Relaxed surfaces of Ba6Zr4O13 (P4/mmm)

Miller indices refer to the conventional cell with roughly a = 4.2 Å, c = 22.3 Å. A slab's termination, or an adsorbate's site, needn't be the most stable one. Unless it was free, the lattice is the bulk crystal's, which may come from another functional.

A (001) slab (6 Ba, 13 O and 4 Zr atoms), relaxed in r2SCAN with the first 15 atoms held:
23
Lattice="4.2152 0 0 0 4.2152 0 0 0 35.3297" pbc="T T F"
O 0 0 12.112
Ba 2.108 2.108 12.138
Zr 0 0 14.207
O 2.108 0 14.211
O 0 2.108 14.211
O 0 0 16.311
Ba 2.108 2.108 16.311
Zr 0 0 18.415
O 2.108 0 18.412
O 0 2.108 18.412
O 0 0 20.511
Ba 2.108 2.108 20.485
Zr 0 0 22.644
O 2.108 0 22.615
O 0 2.108 22.615
O 0 0 7.925
Ba 2.108 2.108 8.06
Zr 0 0 9.954
O 2.108 0 9.99
O 0 2.108 9.99
Ba 2.108 2.108 24.511
O 0 0 24.748
Ba 0 0 27.318

A (100) slab (18 Ba, 39 O and 12 Zr atoms), relaxed in r2SCAN with the first 23 atoms held:
69
Lattice="4.2152 0 0 0 22.2369 0 0 0 26.3379" pbc="T T F"
Ba 2.108 0 12.115
O 0 2.101 12.115
Ba 2.108 4.173 12.115
O 0 6.303 12.115
Ba 2.108 8.227 12.115
Ba 2.108 14.01 12.115
O 0 15.933 12.115
Ba 2.108 18.063 12.115
O 0 20.136 12.115
O 0 0 14.223
Zr 0 2.104 14.223
O 2.108 2.101 14.223
O 0 4.199 14.223
Zr 0 6.332 14.223
O 2.108 6.303 14.223
O 0 8.411 14.223
Ba 0 11.118 14.223
O 0 13.826 14.223
Zr 0 15.905 14.223
O 2.108 15.933 14.223
O 0 18.038 14.223
Zr 0 20.133 14.223
O 2.108 20.136 14.223
O 0 2.11 7.931
O 0 6.327 7.903
Ba 2.108 8.05 7.879
Ba 2.108 14.187 7.879
O 0 15.91 7.903
O 0 20.127 7.931
Ba 2.108 0 8.048
Ba 2.108 4.097 8.057
Ba 2.108 18.14 8.057
O 0 8.423 9.947
Ba 0 11.118 9.905
O 0 13.813 9.947
O 0 0 9.98
Zr 0 2.099 9.978
O 2.108 2.094 9.982
O 0 4.201 9.973
Zr 0 6.334 9.969
O 2.108 6.284 9.971
Zr 0 15.902 9.969
O 2.108 15.953 9.971
O 0 18.036 9.973
Zr 0 20.138 9.978
O 2.108 20.143 9.982
O 0 2.101 16.344
O 0 6.261 16.333
O 0 15.976 16.333
O 0 20.136 16.344
Ba 2.108 0 16.449
Ba 2.108 4.197 16.443
Ba 2.108 8.291 16.448
Ba 2.108 13.946 16.448
Ba 2.108 18.04 16.443
O 0 8.418 18.171
O 0 13.818 18.171
Zr 0 2.113 18.326
O 2.108 2.104 18.35
Zr 0 6.356 18.321
Zr 0 15.881 18.321
Zr 0 20.124 18.326
O 2.108 20.132 18.35
O 0 0 18.361
O 0 4.208 18.357
O 2.108 6.337 18.364
O 2.108 15.9 18.364
O 0 18.029 18.357
Ba 0 11.118 18.734

A (001) slab (12 Ba, 26 O and 8 Zr atoms), relaxed in r2SCAN:
46
Lattice="4.2152 0 0 0 8.4303 0 0 0 38.0369" pbc="T T F"
Ba 0 0 8.03
O 0 0 10.508
O 0 4.215 10.712
Ba 2.108 2.235 10.761
Ba 2.108 6.195 10.761
Zr 0 0 12.637
O 2.108 0 12.623
O 0 2.097 12.705
Zr 0 4.215 12.729
O 0 6.333 12.705
O 2.108 4.215 12.778
O 0 0 14.778
Ba 2.108 2.099 14.843
Ba 2.108 6.331 14.843
O 0 4.215 14.858
Zr 0 0 16.895
O 2.108 0 16.88
O 0 2.105 16.917
Zr 0 4.215 16.934
O 0 6.325 16.917
O 2.108 4.215 16.953
O 0 0 18.994
Ba 2.108 2.108 19.018
O 0 4.215 19.043
Ba 2.108 6.323 19.018
Zr 0 0 21.103
O 2.108 0 21.084
O 0 2.11 21.12
Zr 0 4.215 21.142
O 0 6.32 21.12
O 2.108 4.215 21.156
O 0 0 23.179
Ba 2.108 2.116 23.194
Ba 2.108 6.315 23.194
O 0 4.215 23.259
Zr 0 0 25.308
O 2.108 0 25.259
O 0 2.118 25.332
O 0 6.312 25.332
Zr 0 4.215 25.4
O 2.108 4.215 25.414
O 0 0 27.324
Ba 2.108 1.98 27.276
Ba 2.108 6.45 27.276
O 0 4.215 27.529
Ba 0 4.215 30.007

A (201) slab (30 Ba, 65 O and 20 Zr atoms), relaxed in r2SCAN with the first 43 atoms held:
115
Lattice="4.2152 0 0 0 44.6731 0 0 0 26.0354" pbc="T T F"
Ba 2.108 21.939 11.047
O 0 44.275 11.047
Zr 0 1.697 11.246
O 2.108 1.694 11.245
O 0 24.03 11.245
O 0 3.783 11.444
Ba 2.108 26.094 11.441
Zr 0 5.906 11.645
O 2.108 5.878 11.642
O 0 28.214 11.642
O 0 7.976 11.841
Ba 2.108 30.129 11.824
Ba 0 10.671 12.096
O 0 13.366 12.352
Ba 2.108 35.886 12.369
Zr 0 15.436 12.548
O 2.108 15.465 12.551
O 0 37.801 12.551
O 0 17.559 12.749
Ba 2.108 39.922 12.752
Zr 0 19.645 12.947
O 2.108 19.649 12.947
O 0 41.985 12.947
O 0 21.74 13.145
Ba 2.108 44.077 13.145
O 0 1.495 13.344
Zr 0 23.834 13.344
O 2.108 23.831 13.344
Ba 2.108 3.558 13.539
O 0 25.921 13.542
O 0 5.679 13.74
Zr 0 28.044 13.743
O 2.108 28.015 13.74
Ba 2.108 7.593 13.922
O 0 30.114 13.939
Ba 0 32.809 14.195
O 0 35.504 14.45
Ba 2.108 13.351 14.467
O 0 15.266 14.649
Zr 0 37.574 14.646
O 2.108 37.602 14.649
Ba 2.108 17.386 14.85
O 0 39.697 14.847
Ba 0 11.886 7.094
Ba 2.108 36.495 8.229
O 0 13.836 8.355
O 0 38.289 8.366
O 2.108 15.881 8.457
Zr 0 15.954 8.484
O 0 17.984 8.612
Ba 2.108 40.386 8.712
O 0 42.39 8.78
O 2.108 20.043 8.865
Zr 0 20.1 8.876
O 0 22.135 9.026
Ba 2.108 44.48 9.114
O 0 1.89 9.198
Zr 0 24.24 9.284
O 2.108 24.211 9.26
O 0 26.307 9.444
Ba 2.108 3.885 9.509
Ba 0 32.833 9.547
O 0 6.057 9.58
O 2.108 28.415 9.637
Ba 2.108 7.801 9.671
Zr 0 28.399 9.676
O 0 30.467 9.977
O 0 35.965 10.115
Ba 2.108 13.766 10.179
Zr 0 37.997 10.408
O 0 15.73 10.458
O 2.108 38.067 10.454
Ba 2.108 17.838 10.606
O 0 40.12 10.659
O 0 19.851 10.843
Zr 0 42.195 10.817
O 2.108 42.212 10.839
O 0 19.407 15.018
Zr 0 41.784 15.065
O 2.108 41.786 15.06
O 0 43.865 15.247
Ba 2.108 21.527 15.339
O 0 23.563 15.423
Zr 0 1.281 15.476
O 2.108 1.258 15.454
O 0 3.351 15.635
Ba 2.108 25.695 15.701
O 2.108 5.405 15.839
O 0 27.628 15.795
Zr 0 5.479 15.88
O 0 7.506 16.189
O 0 12.984 16.256
Ba 2.108 29.813 16.387
Zr 0 15.07 16.625
Ba 2.108 35.716 16.607
Ba 0 10.639 16.744
O 2.108 15.012 16.652
O 0 37.392 16.714
O 0 17.115 16.837
Ba 2.108 39.616 16.793
Zr 0 19.233 17.004
O 2.108 19.186 16.992
O 0 41.568 17.105
Ba 2.108 43.69 17.189
O 0 21.254 17.252
O 2.108 23.326 17.41
Zr 0 23.404 17.411
O 0 1.07 17.51
Ba 2.108 3.104 17.581
O 0 25.391 17.663
O 2.108 27.502 17.828
Zr 0 27.554 17.805
O 0 29.513 17.794
O 0 5.173 17.922
Ba 2.108 6.983 18.063

A (201) slab (30 Ba, 65 O and 20 Zr atoms), relaxed in r2SCAN with the first 47 atoms held:
115
Lattice="4.2152 0 0 0 44.6731 0 0 0 27.8608" pbc="T T F"
Ba 0 32.809 11.824
Ba 2.108 13.351 12.096
O 0 35.504 12.079
O 0 15.266 12.278
Zr 0 37.574 12.275
O 2.108 37.602 12.278
Ba 2.108 17.386 12.479
O 0 39.697 12.476
O 0 19.45 12.674
Zr 0 41.783 12.674
O 2.108 41.786 12.674
Ba 2.108 21.541 12.873
O 0 43.878 12.873
Zr 0 1.299 13.071
O 2.108 1.296 13.071
O 0 23.632 13.071
O 0 3.385 13.269
Ba 2.108 25.696 13.266
Zr 0 5.509 13.47
O 2.108 5.48 13.467
O 0 27.816 13.467
Ba 2.108 29.731 13.649
O 0 7.578 13.666
Ba 0 10.273 13.922
O 0 12.969 14.177
Ba 2.108 35.489 14.195
Zr 0 15.038 14.373
O 2.108 15.067 14.376
O 0 37.403 14.376
O 0 17.162 14.575
Ba 2.108 39.524 14.577
Zr 0 19.248 14.772
O 2.108 19.251 14.773
O 0 41.588 14.773
O 0 21.342 14.971
Ba 2.108 43.679 14.971
O 0 1.097 15.169
Zr 0 23.437 15.169
O 2.108 23.434 15.169
Ba 2.108 3.161 15.365
O 0 25.523 15.367
O 0 5.281 15.566
Zr 0 27.646 15.568
O 2.108 27.618 15.566
Ba 2.108 7.196 15.747
O 0 29.716 15.764
Ba 0 32.411 16.02
Ba 2.108 14.46 7.314
O 0 15.652 8.056
Ba 2.108 17.935 8.468
O 0 19.864 8.526
Ba 2.108 21.932 8.841
O 0 24.052 8.908
Ba 0 11.154 9.18
Ba 2.108 26.002 9.234
O 0 28.276 9.284
Ba 2.108 29.97 9.452
Zr 0 15.405 10.125
O 2.108 15.513 10.066
Ba 2.108 36.044 10.061
O 0 13.338 10.177
O 0 37.772 10.214
O 0 17.568 10.346
Zr 0 19.654 10.571
O 2.108 19.688 10.565
Ba 2.108 39.974 10.582
O 0 41.953 10.634
O 0 21.755 10.755
O 2.108 23.845 10.946
O 0 1.472 11.033
Zr 0 23.834 10.954
Ba 2.108 44.081 10.968
O 0 25.94 11.129
O 2.108 28.014 11.328
Zr 0 28.052 11.348
Ba 2.108 3.506 11.36
O 0 5.639 11.412
O 0 30.149 11.534
Ba 2.108 7.411 11.558
O 0 35.117 15.911
Zr 0 37.151 16.343
Ba 2.108 12.868 16.38
O 2.108 37.165 16.383
O 0 14.878 16.474
O 0 39.293 16.517
Zr 0 41.387 16.741
O 2.108 41.386 16.734
Ba 2.108 16.927 16.78
O 0 19.003 16.873
O 0 43.482 16.942
Zr 0 0.923 17.14
O 2.108 0.905 17.13
Ba 2.108 21.092 17.178
O 0 3.001 17.325
O 0 23.161 17.26
Zr 0 5.154 17.546
Ba 2.108 25.259 17.545
O 2.108 5.115 17.566
O 0 7.214 17.566
O 0 27.228 17.627
O 0 12.518 18.058
Ba 2.108 29.332 18.169
Ba 0 9.824 18.351
Zr 0 14.587 18.443
O 2.108 14.569 18.493
O 0 16.682 18.681
Zr 0 18.801 18.851
O 2.108 18.77 18.862
O 0 20.849 19.091
O 2.108 22.927 19.244
Zr 0 22.979 19.243
O 0 24.993 19.487
Zr 0 27.139 19.639
O 0 29.111 19.592
O 2.108 27.101 19.658

A (101) slab (18 Ba, 39 O and 12 Zr atoms), relaxed in r2SCAN with the first 28 atoms held:
69
Lattice="4.2152 0 0 0 22.6329 0 0 0 29.2522" pbc="T T F"
O 0 2.556 12.285
O 0 14.477 12.4
O 2.108 4.623 12.677
Zr 0 4.651 12.682
Ba 2.108 16.57 12.796
O 0 6.694 13.069
O 0 18.606 13.182
Ba 0 9.354 13.574
Ba 2.108 20.67 13.574
O 0 0.101 13.965
O 0 12.014 14.078
Ba 2.108 2.138 14.351
Zr 0 14.056 14.465
O 2.108 14.085 14.47
O 0 4.231 14.748
O 0 16.152 14.862
Ba 2.108 6.12 15.106
Zr 0 18.211 15.252
O 2.108 18.214 15.253
O 0 20.278 15.644
Zr 0 22.345 16.036
O 2.108 22.342 16.035
Ba 2.108 11.802 16.183
O 0 1.771 16.426
O 0 13.692 16.541
O 2.108 3.838 16.818
Zr 0 3.866 16.824
Ba 2.108 15.785 16.938
Ba 2.108 14.152 7.361
O 0 15.256 8.221
Ba 2.108 17.518 8.847
Ba 0 10.689 8.941
O 0 19.375 9.084
Ba 2.108 21.474 9.603
O 0 0.883 9.86
O 0 12.761 10.139
O 2.108 14.928 10.22
Zr 0 14.831 10.255
Ba 2.108 2.846 10.378
O 0 4.992 10.631
O 0 16.941 10.7
Ba 2.108 6.703 10.939
Zr 0 19.013 11.105
O 2.108 19.028 11.105
O 0 21.071 11.486
Zr 0 0.504 11.881
O 2.108 0.492 11.866
Ba 2.108 12.626 12.035
O 0 5.954 17.139
O 0 17.772 17.304
Ba 2.108 19.848 17.826
O 0 11.239 17.875
Ba 0 8.746 17.961
O 0 21.881 18.096
O 2.108 13.226 18.518
Zr 0 13.274 18.481
Ba 2.108 1.323 18.57
O 0 3.274 18.831
O 0 15.315 18.883
O 2.108 17.371 19.25
Zr 0 17.4 19.26
Ba 2.108 5.32 19.51
O 0 19.415 19.686
Zr 0 21.533 20.056
O 2.108 21.47 20.06
O 0 0.882 20.467
Zr 0 3.019 20.828
O 2.108 2.97 20.845
O 0 4.985 20.928

A (110) slab (24 Ba, 52 O and 16 Zr atoms), relaxed in r2SCAN with the first 38 atoms held:
92
Lattice="5.9611 0 0 0 22.2369 0 0 0 27.7223" pbc="T T F"
O 0 0 12.371
Ba 2.981 0 12.371
Zr 0 2.104 12.371
O 0 4.199 12.371
Ba 2.981 4.173 12.371
Zr 0 6.332 12.371
Ba 2.981 8.227 12.371
O 0 8.411 12.371
Ba 0 11.118 12.371
O 0 13.826 12.371
Ba 2.981 14.01 12.371
Zr 0 15.905 12.371
O 0 18.038 12.371
Ba 2.981 18.063 12.371
Zr 0 20.133 12.371
O 1.49 2.101 13.861
O 4.471 2.101 13.861
O 1.49 6.303 13.861
O 4.471 6.303 13.861
O 1.49 15.933 13.861
O 4.471 15.933 13.861
O 1.49 20.136 13.861
O 4.471 20.136 13.861
Ba 0 0 15.351
O 2.981 0 15.351
Zr 2.981 2.104 15.351
Ba 0 4.173 15.351
O 2.981 4.199 15.351
Zr 2.981 6.332 15.351
Ba 0 8.227 15.351
O 2.981 8.411 15.351
Ba 2.981 11.118 15.351
O 2.981 13.826 15.351
Ba 0 14.01 15.351
Zr 2.981 15.905 15.351
O 2.981 18.038 15.351
Ba 0 18.063 15.351
Zr 2.981 20.133 15.351
O 4.762 2.1 8.309
O 1.113 6.349 8.334
O 1.171 20.127 8.319
Ba 2.971 10.909 8.809
O 2.739 13.976 9.198
O 3.111 18.027 9.244
Ba 5.958 0.025 9.348
O 2.965 4.212 9.336
O 3.183 8.347 9.296
Zr 3.198 2.109 9.427
Ba 5.947 4.177 9.367
Zr 2.735 6.316 9.387
Ba 5.857 8.256 9.449
Ba 5.93 18.158 9.383
Zr 2.761 20.154 9.407
O 2.966 22.233 9.363
Ba 0.123 13.811 9.465
Zr 3.009 15.931 9.462
O 4.664 20.137 10.648
O 1.291 2.106 10.658
O 4.625 6.27 10.722
O 1.43 16.021 10.709
O 4.455 15.84 10.788
O 1.692 20.067 11.05
O 4.267 2.111 11.072
O 1.667 6.362 11.051
O 1.29 2.146 16.604
O 4.657 6.349 16.616
O 4.677 20.214 16.573
O 1.445 15.869 16.669
O 4.524 15.903 16.665
O 1.657 6.257 16.947
O 1.649 20.268 16.941
O 4.292 2.144 16.985
O 5.957 13.599 18.008
O 0.078 18.087 18.195
Zr 5.74 20.087 18.229
O 5.95 0.042 18.312
Zr 0.241 2.074 18.281
Ba 2.975 4.151 18.345
Zr 5.703 6.314 18.306
O 0.228 8.306 18.283
Ba 2.836 8.26 18.302
O 5.948 4.226 18.357
Ba 2.991 14.176 18.422
Zr 0.018 15.903 18.403
Ba 2.998 22.169 18.36
Ba 0.003 11.445 18.814
Ba 2.994 17.82 18.799
O 1.816 2.116 19.373
O 4.076 6.377 19.356
O 4.201 20.153 19.384
O 1.555 15.806 19.55
O 4.404 15.845 19.513
